Relaxed structures from a DFT study of a Ga dangling bond (backed by two As and one O) near the interface of Al2O3 on Ga-terminated GaAs(001)

They can include metastable forms and reference structures, such as a clean host or a free molecule. Learned potentials proposed many of the starting structures, and made any amorphous part.

A reaction's end (Al56As48Ga56H3O95, charge +1), relaxed in r2SCAN:
258
Lattice="11.3358 0 0 0 11.3358 0 -0.0466 0.1965 31.2178" pbc="T T T"
Ga 8.629 8.661 0.128
O 1.684 4.018 0.248
Ga 2.622 8.759 0.246
Ga 8.144 2.753 0.263
Ga 5.794 5.516 0.304
Ga 5.27 0.463 0.483
Ga 0.372 11.017 0.728
Ga 2.913 2.926 0.957
As 9.804 4.293 1.379
As 1.253 7.135 1.472
As 7.06 7.264 1.495
As 4.113 10.047 1.707
As 9.816 10.018 1.762
As 6.953 1.464 1.875
As 1.407 1.396 2.013
As 4.38 4.467 1.956
Ga 8.457 5.736 2.926
Ga 11.183 3 3.025
Ga 5.615 8.602 3.024
Ga 2.697 5.846 3.058
Ga 11.302 8.502 3.084
Ga 8.423 0.08 3.239
Ga 5.7 2.973 3.335
Ga 2.838 11.316 3.355
As 9.85 1.565 4.529
As 1.334 4.35 4.461
As 9.842 7.111 4.46
As 4.167 7.225 4.476
As 6.999 9.954 4.548
As 4.224 1.514 4.638
As 7.135 4.432 4.575
As 1.324 9.913 4.597
Ga 11.264 0.093 5.936
Ga 11.275 5.745 5.929
Ga 5.595 5.799 5.913
Ga 8.446 8.534 5.934
Ga 5.635 0.074 6.016
Ga 2.739 2.942 5.961
Ga 8.471 2.956 5.997
Ga 2.788 8.566 6.001
As 4.194 4.363 7.332
As 9.855 9.992 7.329
As 1.341 1.496 7.365
As 7.049 1.523 7.382
As 9.884 4.349 7.391
As 1.352 7.151 7.371
As 7.009 7.166 7.371
As 4.191 10.001 7.394
Ga 2.767 0.081 8.802
Ga 8.466 0.079 8.771
Ga 5.595 2.935 8.779
Ga 11.268 2.908 8.8
Ga 8.43 5.743 8.794
Ga 2.789 5.758 8.782
Ga 5.611 8.591 8.807
Ga 11.279 8.598 8.783
As 4.195 1.501 10.187
As 9.859 1.476 10.213
As 1.37 4.331 10.157
As 7.014 4.33 10.217
As 4.179 7.188 10.212
As 9.841 7.184 10.18
As 1.359 9.999 10.23
As 7.049 10.018 10.177
Ga 11.296 5.764 11.55
Ga 5.637 0.082 11.597
Ga 2.751 2.911 11.578
Ga 8.405 2.86 11.633
Ga 5.607 5.785 11.624
Ga 8.435 8.601 11.617
Ga 11.287 0.09 11.661
Ga 2.775 8.587 11.686
As 9.895 4.311 12.917
As 4.147 4.341 12.952
As 1.325 7.122 13.048
As 6.985 7.25 13.044
As 4.256 10.031 13.041
As 1.378 1.531 13.052
As 6.992 1.453 13.099
As 9.875 9.972 13.052
Ga 8.486 5.755 14.239
Ga 2.884 0.158 14.434
Ga 5.487 2.942 14.4
Ga 11.273 2.981 14.437
Ga 2.773 5.694 14.445
Ga 11.305 8.584 14.499
Ga 8.43 11.309 14.497
Ga 5.544 8.603 14.599
As 6.991 4.437 15.568
As 9.868 1.487 15.795
As 9.832 7.038 15.815
As 1.581 9.965 15.772
As 4 7.179 15.893
As 4.118 1.64 15.983
As 1.354 4.31 15.951
As 7.085 9.948 16.084
Ga 8.217 2.888 16.881
Ga 0.22 0.188 16.965
Ga 5.62 5.807 17.039
Ga 5.81 0.391 17.217
Ga 0.159 5.975 17.315
Ga 8.208 8.012 17.339
Ga 2.377 2.715 17.594
Ga 2.646 8.571 17.674
O 6.987 1.776 17.879
O 6.667 7.148 17.943
O 0.901 7.677 17.893
H 5.035 4.739 18.035
O 1.286 1.234 18.179
O 8.7 3.693 18.446
O 11.16 10.407 18.421
O 4.314 8.387 18.639
O 4.785 11.22 18.683
Al 11.104 8.7 18.803
O 11.25 5.085 18.918
O 9.428 8.002 18.855
O 2.823 3.879 18.989
O 2.311 9.975 19.209
Al 7.542 2.43 19.491
Al 5.821 7.614 19.53
Al 1.115 11.288 19.546
Al 10.025 3.873 19.667
Al 4.011 9.745 19.779
Al 5.211 0.781 20.098
O 6.387 3.774 20.075
Al 4.387 4.039 20.066
Al 1.384 4.747 20.109
O 4.925 6.057 20.212
O 6.922 0.748 20.312
O 9.129 2.307 20.306
O 0.337 3.166 20.337
O 1.882 6.595 20.267
O 7.344 6.908 20.395
O 6.071 9.3 20.438
Al 8.884 7.683 20.575
O -0.02 8.595 20.583
O 4.353 2.224 20.682
Al 7.232 5.197 20.797
O 10.898 11.279 20.77
O 9.047 4.91 20.855
O 1.857 0.879 20.993
Al 3.467 6.691 21.023
O 8.737 9.361 21.112
O 3.822 8.443 21.159
Al 7.334 10.496 21.194
O 4.282 11.009 21.18
Al 9.738 1.125 21.347
O 3.084 4.65 21.258
Al 0.581 7.071 21.398
Al 10.404 9.798 21.586
Al 0.898 2.206 21.655
O 0.318 5.288 21.652
Al 3.389 1.179 21.811
O 9.89 7.132 22.049
O 8.571 0.24 22.226
Al 5.02 9.275 22.231
Al 9.997 5.258 22.384
O 6.758 5.205 22.518
O 10.771 1.842 22.617
O 2.162 2.74 22.807
O 6.472 10.326 22.84
O 3.544 6.543 22.902
Al 2.973 4.479 23.013
O 1.054 7.682 23.011
O 6.033 7.869 23.027
O 6.68 2.106 23.251
O 9.025 3.853 23.314
Al 5.388 6.182 23.309
O 10.743 9.684 23.327
O 3.984 0.849 23.455
Al 7.234 3.793 23.494
O 4.622 4.36 23.605
O 3.727 9.402 23.6
Al 7.655 0.346 23.747
Al 10.654 7.615 23.815
Al 2.655 7.912 23.776
Al 9.842 2.451 23.997
O 10.638 5.821 24.026
Al 7.133 8.863 24.073
O 1.49 0.687 24.269
Al 5.334 1.627 24.258
Al 3.078 10.889 24.447
Al 0.379 10.67 24.461
Al 1.537 2.565 24.596
O 2.027 4.434 24.552
O 8.237 10.193 24.574
O 8.769 7.809 24.679
O 8.757 1.395 24.842
O 11.158 3.074 24.964
O 1.757 9.691 25.013
O 6.805 4.201 25.145
O 5.288 6.274 25.069
O 6.411 0.501 25.206
Al 4.99 4.449 25.389
Al 10.868 4.795 25.392
O 4.673 2.644 25.511
O 2.328 7.18 25.463
Al 9.482 9.382 25.488
O 11.015 8.162 25.57
O 6.107 8.95 25.614
O 10.615 10.775 25.825
O 3.976 11.382 25.939
Al 2.242 5.458 26
Al 1.333 8.459 26.216
O 9.388 5.118 26.331
Al 5.846 7.327 26.327
Al 7.779 1.153 26.407
O 2.022 2.285 26.368
Al 5.637 10.517 26.353
Al 8.965 7.096 26.485
Al 3.7 1.72 26.59
Al 7.594 4.569 26.689
O 3.745 4.858 26.653
O 0.626 5.223 26.737
O 7.339 6.504 26.807
O 7.911 2.781 27.047
O 8.889 8.919 27.095
Al 10.522 11.068 27.549
O 4.601 7.221 27.575
O 6.66 11.493 27.612
O 9.059 0.669 27.807
Al 0.856 2.296 27.752
O 6.059 4.53 27.801
O 2.075 9.017 27.753
O 4.828 9.829 27.842
O 10.671 3.156 27.989
O 9.948 6.91 27.985
O 0.66 0.562 28.069
Al 10.411 5.169 28.084
O 4.35 1.677 28.208
Al 4.519 5.527 28.257
Al 9.007 2.666 28.425
Al 3.74 8.534 28.368
O 11.007 9.703 28.544
Al 4.846 11.316 28.749
O 8.647 4.511 28.77
Al 9.662 8.534 28.751
Al 1.421 10.357 28.915
O 1.845 2.817 29.118
O 3.099 5.315 29.192
Al 7.689 11.445 29.199
Al 6.97 4.881 29.28
O 3.02 11.284 29.284
Al 3.14 1.714 29.517
O 0.119 5.347 29.57
O 5.726 6.078 29.72
O 8.418 9.834 29.709
Al 1.719 4.553 29.796
O 8.331 1.829 29.895
O 3.509 8.451 30.05
O 6.011 11.452 30.079
H 10.522 1.372 30.453
O 9.781 7.712 30.461
H 11.186 1.708 30.579
O 1.189 10.155 30.732
O 6.883 4.217 30.907
O 3.936 1.96 31.049
Ga 10.854 6.245 31.123

A reaction's end (Al56As48Ga56H3O95, charge +1), relaxed in HSE06:
258
Lattice="11.3358 0 0 0 11.3358 0 -0.0466 0.1965 31.2178" pbc="T T T"
O 1.813 4.079 0.187
Ga 8.713 8.55 0.198
Ga 2.671 8.841 0.244
Ga 5.824 5.548 0.342
Ga 5.424 0.523 0.39
Ga 0.204 11.186 0.4
Ga 8.342 3.126 0.565
Ga 2.943 2.914 0.94
As 1.367 7.163 1.479
As 10.003 4.487 1.609
As 7.099 7.255 1.553
As 9.908 10.009 1.738
As 4.224 10.126 1.66
As 7.072 1.535 1.832
As 1.411 1.355 1.908
As 4.424 4.439 1.964
Ga 5.663 8.658 3.026
Ga -0.002 2.969 3.089
Ga 8.523 5.837 3.057
Ga 2.769 5.854 3.065
Ga 0.035 8.536 3.062
Ga 8.502 0.065 3.187
Ga 2.88 0.042 3.287
Ga 5.755 2.962 3.344
As 9.902 1.565 4.52
As 1.417 4.379 4.505
As 9.928 7.197 4.524
As 4.227 7.254 4.471
As 7.057 9.998 4.545
As 4.262 1.53 4.636
As 7.183 4.438 4.592
As 1.4 9.949 4.564
Ga -0.008 0.108 5.922
Ga 5.646 5.824 5.916
Ga 5.676 0.096 6.012
Ga 2.808 2.967 5.985
Ga 8.527 2.96 5.999
Ga -0.01 5.767 5.952
Ga 2.834 8.594 5.988
Ga 8.499 8.594 5.96
As 9.913 10.036 7.348
As 1.39 1.516 7.367
As 7.09 1.541 7.386
As 4.25 4.394 7.351
As 9.929 4.363 7.398
As 1.403 7.182 7.378
As 7.058 7.196 7.373
As 4.235 10.02 7.394
Ga 2.806 0.097 8.802
Ga 8.507 0.107 8.78
Ga 11.31 2.921 8.804
Ga 5.642 2.957 8.787
Ga 2.83 5.783 8.79
Ga 8.468 5.761 8.793
Ga 5.648 8.609 8.81
Ga 11.321 8.621 8.79
As 4.23 1.521 10.189
As 9.893 1.502 10.227
As 1.405 4.351 10.161
As 7.053 4.352 10.228
As 4.214 7.211 10.224
As 9.876 7.203 10.182
As 1.396 10.021 10.239
As 7.084 10.038 10.181
Ga -0.014 5.779 11.55
Ga 5.664 0.1 11.597
Ga 2.778 2.924 11.581
Ga 8.432 2.879 11.643
Ga 5.636 5.801 11.631
Ga 8.463 8.615 11.618
Ga 11.316 0.106 11.666
Ga 2.801 8.603 11.694
As 9.92 4.33 12.926
As 4.168 4.357 12.957
As 4.278 10.051 13.045
As 1.399 1.547 13.062
As 7.011 1.471 13.107
As 1.345 7.137 13.053
As 7.008 7.266 13.051
As 9.898 9.986 13.055
Ga 8.503 5.767 14.246
Ga 2.9 0.168 14.442
Ga 5.497 2.952 14.408
Ga 11.29 2.996 14.444
Ga 2.787 5.706 14.447
Ga -0.02 8.591 14.502
Ga 8.447 11.322 14.494
Ga 5.56 8.619 14.594
As 7 4.45 15.576
As 9.875 1.503 15.797
As 9.839 7.054 15.827
As 1.585 9.972 15.779
As 4.007 7.204 15.887
As 4.121 1.655 15.994
As 1.365 4.325 15.962
As 7.098 9.96 16.079
Ga 8.215 2.891 16.893
Ga 0.217 0.194 16.969
Ga 5.618 5.825 17.036
Ga 5.811 0.391 17.215
Ga 0.153 5.98 17.327
Ga 8.201 8.027 17.342
Ga 2.369 2.72 17.603
Ga 2.63 8.572 17.667
O 6.982 1.778 17.885
O 6.657 7.169 17.948
O 0.893 7.681 17.912
H 5.02 4.762 18.039
O 1.28 1.234 18.184
O 11.152 10.411 18.425
O 8.68 3.692 18.465
O 4.282 8.364 18.649
O 4.782 11.199 18.672
Al 11.095 8.706 18.816
O 11.231 5.081 18.925
O 9.419 8.009 18.86
O 2.805 3.88 19.006
O 2.299 9.977 19.213
Al 7.523 2.441 19.492
Al 5.799 7.605 19.53
Al 1.097 11.282 19.541
Al 9.999 3.882 19.686
Al 3.995 9.727 19.775
Al 5.198 0.763 20.081
O 6.358 3.772 20.085
Al 4.363 4.031 20.073
Al 1.353 4.746 20.121
O 4.916 6.049 20.232
O 6.903 0.731 20.302
O 9.099 2.311 20.32
O 1.864 6.583 20.289
O 0.307 3.173 20.353
O 7.324 6.905 20.397
O 6.038 9.286 20.432
Al 8.866 7.678 20.57
O 11.297 8.597 20.597
O 4.329 2.202 20.662
Al 7.197 5.198 20.805
O 10.869 11.267 20.78
O 9.017 4.924 20.866
O 1.815 0.882 20.99
Al 3.451 6.673 21.032
O 8.712 9.354 21.107
O 3.795 8.427 21.167
Al 7.304 10.475 21.169
O 4.261 10.996 21.165
Al 9.703 1.11 21.337
O 3.075 4.642 21.278
Al 0.56 7.075 21.409
Al 10.374 9.793 21.605
Al 0.855 2.201 21.664
O 0.282 5.301 21.654
Al 3.358 1.149 21.763
O 9.862 7.151 22.056
O 8.535 0.22 22.207
Al 4.986 9.26 22.228
Al 9.969 5.284 22.389
O 6.731 5.207 22.533
O 10.72 1.835 22.609
O 2.098 2.755 22.819
O 6.442 10.31 22.814
O 3.527 6.525 22.92
Al 2.95 4.461 23.031
O 1.029 7.699 23.017
O 5.999 7.864 23.023
O 6.634 2.144 23.19
O 9.003 3.879 23.319
Al 5.366 6.175 23.306
O 3.902 0.865 23.422
O 10.691 9.691 23.363
Al 7.218 3.804 23.51
O 4.604 4.317 23.622
O 3.668 9.401 23.593
Al 7.58 0.328 23.688
Al 10.629 7.65 23.824
Al 2.629 7.897 23.773
Al 9.803 2.463 23.976
O 10.616 5.853 24.024
Al 7.107 8.85 24.064
Al 5.253 1.698 24.158
O 1.414 0.68 24.268
Al 3.001 10.889 24.42
Al 0.298 10.676 24.537
Al 1.496 2.556 24.591
O 1.996 4.437 24.564
O 8.169 10.208 24.589
O 8.73 7.826 24.692
O 8.675 1.413 24.791
O 11.123 3.072 24.941
O 6.289 0.53 25.083
O 5.321 6.23 25.06
O 1.698 9.716 25.051
O 6.819 4.125 25.198
Al 5 4.421 25.404
Al 10.871 4.798 25.362
O 4.647 2.618 25.512
O 2.302 7.184 25.466
Al 9.41 9.399 25.527
O 10.978 8.193 25.582
O 6.059 8.911 25.577
O 10.504 10.821 25.906
O 3.921 11.338 25.899
Al 2.236 5.456 26.013
Al 7.603 1.189 26.232
Al 1.304 8.457 26.227
O 2.006 2.254 26.349
O 9.389 5.097 26.296
Al 5.861 7.293 26.311
Al 5.573 10.486 26.265
Al 8.955 7.072 26.477
Al 3.675 1.66 26.559
O 3.751 4.856 26.63
O 0.61 5.222 26.724
Al 7.621 4.524 26.76
O 7.338 6.473 26.822
O 7.9 2.656 27.111
O 8.859 8.889 27.128
O 6.862 11.265 27.322
O 4.628 7.218 27.561
Al 0.862 2.254 27.746
Al 10.479 11.065 27.668
O 6.031 4.496 27.819
O 2.065 8.984 27.768
O 4.811 9.835 27.805
O 10.681 3.127 27.931
Al 10.427 5.141 28.043
O 9.952 6.87 27.963
O 0.67 0.521 28.056
O 4.346 1.559 28.169
Al 4.496 5.527 28.24
O 9.079 0.623 28.292
Al 3.736 8.502 28.352
Al 9.055 2.63 28.451
O 8.574 4.505 28.621
O 10.988 9.65 28.564
Al 9.675 8.441 28.779
Al 4.677 11.209 28.829
Al 1.388 10.304 28.947
Al 7.628 10.945 28.908
O 2.981 5.453 29.039
O 1.887 2.839 29.06
Al 6.951 4.898 29.28
O 2.955 11.299 29.345
Al 3.15 1.732 29.503
O 0.085 5.284 29.57
Al 1.724 4.57 29.735
O 5.641 6.012 29.739
O 8.343 9.519 29.676
O 6.103 11.403 29.892
O 3.607 8.589 30.037
O 8.902 2.338 30.237
H 10.856 0.886 30.448
H 9.565 1.662 30.486
O 9.868 7.638 30.49
O 1.194 10.083 30.735
O 4.043 1.988 30.974
O 7.043 4.373 30.953
Ga 10.982 6.243 31.149

A reaction's end (Al56As48Ga56H3O95, charge +1), relaxed in HSE06:
258
Lattice="11.3358 0 0 0 11.3358 0 -0.0466 0.1965 31.2178" pbc="T T T"
Ga 8.631 8.669 0.111
Ga 8.142 2.762 0.245
O 1.685 4.023 0.224
Ga 2.613 8.77 0.229
Ga 5.8 5.52 0.292
Ga 5.263 0.47 0.464
Ga 0.374 11.022 0.726
Ga 2.911 2.934 0.935
As 9.8 4.301 1.37
As 1.246 7.143 1.46
As 7.062 7.273 1.484
As 4.108 10.054 1.696
As 9.813 10.02 1.756
As 6.948 1.473 1.86
As 4.379 4.474 1.944
As 1.406 1.408 2.008
Ga 8.455 5.745 2.917
Ga 11.178 3.01 3.017
Ga 2.692 5.854 3.044
Ga 5.612 8.609 3.011
Ga 11.297 8.505 3.078
Ga 8.419 0.088 3.227
Ga 5.696 2.979 3.327
Ga 2.837 11.325 3.349
As 9.846 1.573 4.519
As 1.331 4.358 4.452
As 9.838 7.116 4.455
As 4.163 7.232 4.463
As 6.996 9.961 4.538
As 4.223 1.521 4.633
As 7.133 4.441 4.566
As 1.319 9.919 4.588
Ga 11.261 0.101 5.928
Ga 5.591 5.806 5.904
Ga 11.273 5.752 5.924
Ga 8.442 8.541 5.927
Ga 5.634 0.08 6.011
Ga 2.735 2.95 5.954
Ga 8.467 2.963 5.99
Ga 2.786 8.573 5.993
As 4.191 4.371 7.326
As 9.852 10 7.323
As 1.338 1.503 7.36
As 7.047 1.53 7.378
As 9.882 4.356 7.386
As 1.35 7.158 7.366
As 7.005 7.173 7.365
As 4.189 10.008 7.389
Ga 2.764 0.089 8.798
Ga 8.464 0.086 8.768
Ga 5.592 2.944 8.774
Ga 11.265 2.914 8.798
Ga 2.787 5.765 8.779
Ga 8.427 5.75 8.789
Ga 5.608 8.598 8.805
Ga 11.276 8.607 8.779
As 4.193 1.509 10.185
As 9.857 1.483 10.213
As 1.368 4.338 10.156
As 7.012 4.337 10.216
As 4.176 7.195 10.212
As 9.838 7.191 10.177
As 1.356 10.006 10.227
As 7.046 10.024 10.176
Ga 11.294 5.772 11.549
Ga 5.634 0.092 11.596
Ga 2.749 2.918 11.58
Ga 8.401 2.867 11.633
Ga 5.607 5.793 11.626
Ga 8.433 8.607 11.617
Ga 11.287 0.097 11.661
Ga 2.771 8.593 11.686
As 9.893 4.318 12.918
As 4.145 4.349 12.955
As 6.983 7.256 13.048
As 4.252 10.039 13.04
As 1.376 1.536 13.056
As 6.989 1.462 13.103
As 1.323 7.129 13.051
As 9.875 9.977 13.051
Ga 8.485 5.761 14.244
Ga 2.883 0.163 14.44
Ga 5.483 2.949 14.407
Ga 11.273 2.99 14.44
Ga 2.772 5.704 14.45
Ga 11.302 8.589 14.503
Ga 8.43 11.316 14.493
Ga 5.541 8.614 14.597
As 6.988 4.444 15.579
As 9.867 1.493 15.794
As 9.83 7.046 15.823
As 1.577 9.967 15.779
As 3.995 7.199 15.897
As 4.115 1.646 15.991
As 1.354 4.317 15.956
As 7.084 9.957 16.078
Ga 8.215 2.889 16.893
Ga 0.218 0.196 16.972
Ga 5.616 5.827 17.045
Ga 5.814 0.397 17.226
Ga 0.157 5.981 17.325
Ga 8.199 8.027 17.341
Ga 2.376 2.72 17.602
Ga 2.638 8.584 17.687
O 6.991 1.776 17.889
O 6.659 7.168 17.95
O 0.896 7.685 17.902
H 5.023 4.756 18.041
O 1.288 1.236 18.181
O 11.165 10.415 18.429
O 8.701 3.685 18.459
O 4.306 8.389 18.648
O 4.795 11.219 18.69
Al 11.097 8.709 18.806
O 11.247 5.08 18.92
O 9.42 8.019 18.854
O 2.822 3.881 18.997
O 2.316 9.981 19.211
Al 7.543 2.438 19.498
Al 5.812 7.618 19.539
Al 1.118 11.29 19.546
Al 10.021 3.877 19.68
Al 4.015 9.747 19.787
Al 5.213 0.779 20.104
O 6.38 3.778 20.077
Al 4.381 4.039 20.072
Al 1.375 4.75 20.116
O 4.926 6.059 20.222
O 6.922 0.749 20.32
O 9.125 2.31 20.318
O 0.332 3.171 20.346
O 1.882 6.591 20.277
O 7.341 6.912 20.395
O 6.064 9.302 20.452
Al 8.878 7.692 20.573
O -0.028 8.594 20.582
O 4.352 2.223 20.68
Al 7.219 5.203 20.799
O 10.898 11.279 20.78
O 9.035 4.917 20.858
O 1.853 0.884 20.992
Al 3.466 6.688 21.03
O 8.733 9.369 21.108
O 3.824 8.441 21.163
Al 7.329 10.5 21.203
O 4.279 11.012 21.18
O 3.084 4.651 21.265
Al 9.734 1.122 21.35
Al 0.575 7.072 21.397
O 0.301 5.298 21.644
Al 10.398 9.797 21.585
Al 0.892 2.204 21.657
Al 3.387 1.18 21.805
O 9.883 7.142 22.046
O 8.567 0.24 22.229
Al 5.024 9.267 22.232
Al 9.986 5.27 22.381
O 6.749 5.206 22.52
O 10.764 1.845 22.617
O 2.155 2.74 22.807
O 6.472 10.324 22.845
O 3.544 6.547 22.906
Al 2.976 4.475 23.018
O 1.052 7.687 23.004
O 6.034 7.871 23.037
O 6.676 2.111 23.259
O 9.018 3.861 23.316
Al 5.385 6.185 23.316
O 10.737 9.681 23.326
O 3.982 0.857 23.448
Al 7.228 3.798 23.498
O 4.622 4.37 23.613
O 3.726 9.404 23.594
Al 7.655 0.349 23.75
Al 10.655 7.623 23.808
Al 2.652 7.919 23.768
Al 9.833 2.458 23.991
O 10.631 5.83 24.017
Al 7.129 8.87 24.08
O 1.487 0.682 24.259
Al 5.33 1.628 24.259
Al 3.078 10.894 24.434
O 2.02 4.432 24.544
Al 0.379 10.665 24.457
Al 1.528 2.563 24.588
O 8.234 10.197 24.578
O 8.769 7.816 24.681
O 8.755 1.398 24.839
O 11.152 3.078 24.953
O 1.761 9.691 24.998
O 6.806 4.207 25.148
O 5.295 6.278 25.073
O 6.411 0.504 25.204
Al 4.995 4.455 25.396
Al 10.866 4.8 25.377
O 4.668 2.648 25.507
O 2.321 7.184 25.452
Al 9.486 9.383 25.479
O 11.018 8.169 25.559
O 6.109 8.953 25.618
O 10.617 10.774 25.82
O 3.979 11.388 25.922
Al 2.237 5.461 25.985
Al 1.333 8.465 26.202
O 9.39 5.125 26.321
Al 5.85 7.33 26.329
Al 5.636 10.523 26.345
Al 7.776 1.155 26.401
O 2.012 2.278 26.358
Al 8.966 7.102 26.478
Al 3.692 1.72 26.576
O 3.738 4.87 26.64
Al 7.598 4.576 26.69
O 0.622 5.225 26.721
O 7.344 6.51 26.809
O 7.904 2.781 27.038
O 8.9 8.923 27.091
Al 10.513 11.063 27.543
O 4.599 7.234 27.57
O 6.656 11.498 27.603
Al 0.845 2.295 27.741
O 2.069 9.026 27.736
O 9.052 0.668 27.795
O 6.046 4.539 27.783
O 4.822 9.84 27.83
O 10.664 3.16 27.98
O 9.951 6.912 27.973
O 0.645 0.564 28.064
Al 10.409 5.172 28.062
O 4.341 1.679 28.193
Al 4.507 5.538 28.244
Al 9 2.673 28.411
Al 3.733 8.547 28.354
O 11.007 9.706 28.54
O 8.628 4.517 28.737
Al 9.668 8.535 28.74
Al 4.843 11.325 28.733
Al 1.417 10.363 28.903
O 1.839 2.818 29.1
O 3.085 5.32 29.167
Al 7.686 11.451 29.184
Al 6.956 4.886 29.259
O 3.014 11.29 29.263
Al 3.131 1.714 29.498
O 0.109 5.346 29.555
O 5.711 6.072 29.709
O 8.415 9.845 29.702
Al 1.712 4.556 29.774
O 8.334 1.837 29.882
O 3.493 8.463 30.03
O 6.006 11.462 30.063
O 9.778 7.717 30.447
H 10.516 1.365 30.467
H 11.174 1.711 30.602
O 1.191 10.172 30.722
O 6.893 4.233 30.889
O 3.922 1.959 31.031
Ga 10.852 6.248 31.106
